Relaxed structures: F-43m SiC(110) on F-43m CuCl(110)

3 cells of SiC(110) on 2 of CuCl(110), with [1-1-2] along [001]; the film is strained by +0.0% and +0.0% in the plane and +0.1% along its normal. The learned potential PET-MAD placed the film on the substrate, for up to three pairs of terminations. DFT then relaxed up to 6 Å on each side of the interface, with the rest of the substrate held and the rest of the film rigid, and the same atoms of each slab alone.

The interface (36 C, 24 Cl, 24 Cu and 36 Si atoms), relaxed in r2SCAN+rVV10:
120
Lattice="0 5.3291 0 -7.5365 0 0 0 0 53.76" pbc="T T F"
Cl -7.525 3.621 7.082
Cl -3.757 3.621 7.082
Cu -5.638 2.866 8.148
Cu -1.87 2.866 8.148
Cu -7.521 4.483 9.12
Cu -3.753 4.483 9.12
Cl -5.646 0.84 9.223
Cl -1.877 0.84 9.223
Cu -5.656 2.542 10.689
Cu -1.888 2.542 10.689
Cl -3.769 3.783 11.255
Cl -0.001 3.783 11.255
Cu -3.768 0 12.943
Cu 0 0 12.943
Cl -5.652 1.332 12.943
Cl -1.884 1.332 12.943
Cu -5.652 2.665 14.828
Cu -1.884 2.665 14.828
Cl -3.768 3.997 14.828
Cl 0 3.997 14.828
Cu -3.768 0 16.712
Cu 0 0 16.712
Cl -5.652 1.332 16.712
Cl -1.884 1.332 16.712
Cu -5.652 2.665 18.596
Cu -1.884 2.665 18.596
Cl -3.768 3.997 18.596
Cl 0 3.997 18.596
Cu -3.768 0 20.48
Cu 0 0 20.48
Cl -5.652 1.332 20.48
Cl -1.884 1.332 20.48
Cu -5.652 2.665 22.364
Cu -1.884 2.665 22.364
Cl -3.768 3.997 22.364
Cl 0 3.997 22.364
Cl -5.609 1.2 24.144
Cu -3.627 0.019 24.188
Cl -1.892 1.483 24.325
Cu -0.103 0.083 24.366
Cu -1.845 3.898 25.443
Cl -7.207 3.552 25.723
Cl -3.846 4.376 26.372
Cl -6.688 0.581 27.848
Cl -1.872 2.086 27.767
Cu -7 2.99 27.914
Cu -2.43 4.321 28.237
Cu -4.431 0.358 28.283
Si -2.259 1.474 29.828
C -4.066 1.599 29.781
C -6.54 3.42 29.752
Si -7.269 5.076 29.808
C -1.556 5.131 29.786
Si -4.738 3.301 29.865
Si -7.201 2.486 31.235
C -1.546 2.476 31.245
C -6.586 0.721 31.255
Si -4.71 0.704 31.278
Si -2.178 4.243 31.281
C -4.052 4.266 31.306
C -4.072 1.586 32.825
Si -2.184 1.58 32.812
C -6.586 3.367 32.806
Si -4.704 3.359 32.837
Si -7.211 5.145 32.813
C -1.555 5.135 32.826
Si -7.21 2.481 34.349
C -1.557 2.476 34.349
C -6.579 0.705 34.352
Si -4.696 0.702 34.36
C -4.067 4.256 34.363
Si -2.182 4.253 34.358
C -4.069 1.588 35.895
Si -2.185 1.588 35.895
C -6.581 3.365 35.895
Si -4.697 3.365 35.895
Si -7.209 5.141 35.895
C -1.557 5.141 35.895
C -6.581 0.7 37.435
Si -4.697 0.7 37.435
Si -7.209 2.477 37.435
C -1.557 2.477 37.435
C -4.069 4.253 37.435
Si -2.185 4.253 37.435
C -4.069 1.588 38.975
Si -2.185 1.588 38.975
C -6.581 3.365 38.975
Si -4.697 3.365 38.975
Si -7.209 5.141 38.975
C -1.557 5.141 38.975
C -6.581 0.7 40.514
Si -4.697 0.7 40.514
Si -7.209 2.477 40.514
C -1.557 2.477 40.514
C -4.069 4.253 40.514
Si -2.185 4.253 40.514
C -4.067 1.591 42.049
C -6.579 3.368 42.049
C -1.555 5.144 42.049
Si -2.183 1.591 42.053
Si -4.695 3.367 42.053
Si -7.207 5.143 42.053
C -6.585 0.698 43.594
Si -4.699 0.7 43.566
Si -7.212 2.476 43.566
C -1.561 2.475 43.594
C -4.073 4.251 43.594
Si -2.187 4.252 43.566
C -4.055 1.613 45.138
C -6.567 3.389 45.138
C -1.543 5.166 45.138
Si -2.187 1.591 45.175
Si -4.699 3.367 45.175
Si -7.211 5.144 45.175
Si -4.828 0.519 46.409
Si -7.34 2.295 46.409
Si -2.316 4.072 46.409
C -6.558 0.734 46.645
C -1.534 2.51 46.645
C -4.046 4.287 46.645

The strained slab of F-43m SiC(110) alone (36 C and 36 Si atoms), relaxed in r2SCAN+rVV10:
72
Lattice="0 5.3291 0 -7.5365 0 0 0 0 30.24" pbc="T T F"
C -4.04 1.61 6.665
C -6.552 3.387 6.665
C -1.528 5.164 6.664
Si -2.294 1.415 6.893
Si -4.806 3.192 6.893
Si -7.318 4.968 6.893
Si -4.685 0.698 8.138
Si -7.198 2.474 8.138
Si -2.173 4.251 8.138
C -6.556 0.717 8.178
C -1.532 2.493 8.178
C -4.044 4.269 8.179
C -4.064 1.575 9.729
Si -2.179 1.577 9.745
C -6.577 3.351 9.729
Si -4.692 3.353 9.745
Si -7.204 5.129 9.745
C -1.552 5.128 9.729
C -6.569 0.697 11.272
Si -4.685 0.697 11.267
Si -7.197 2.473 11.268
C -1.545 2.473 11.272
C -4.057 4.25 11.272
Si -2.173 4.25 11.267
C -4.059 1.582 12.811
Si -2.175 1.582 12.811
C -6.571 3.358 12.811
Si -4.687 3.358 12.811
Si -7.199 5.134 12.811
C -1.547 5.134 12.811
C -6.571 0.693 14.35
Si -4.687 0.693 14.35
Si -7.199 2.47 14.35
C -1.547 2.47 14.35
C -4.059 4.246 14.35
Si -2.175 4.246 14.35
C -4.059 1.582 15.89
Si -2.175 1.582 15.89
C -6.571 3.358 15.89
Si -4.687 3.358 15.89
Si -7.199 5.134 15.89
C -1.547 5.134 15.89
C -6.571 0.693 17.43
Si -4.687 0.693 17.43
Si -7.199 2.47 17.43
C -1.547 2.47 17.43
C -4.059 4.246 17.43
Si -2.175 4.246 17.43
C -4.057 1.584 18.964
Si -2.173 1.584 18.968
C -6.569 3.361 18.964
Si -4.685 3.36 18.968
Si -7.198 5.136 18.968
C -1.545 5.137 18.964
C -6.575 0.691 20.51
Si -4.689 0.693 20.482
Si -7.202 2.469 20.482
C -1.551 2.468 20.51
C -4.063 4.244 20.51
Si -2.177 4.245 20.482
C -4.045 1.606 22.053
Si -2.177 1.584 22.091
C -6.557 3.382 22.053
Si -4.689 3.36 22.091
Si -7.201 5.137 22.091
C -1.533 5.159 22.053
Si -4.818 0.512 23.324
Si -7.33 2.288 23.324
Si -2.306 4.065 23.324
C -6.548 0.727 23.561
C -1.524 2.503 23.561
C -4.036 4.28 23.561
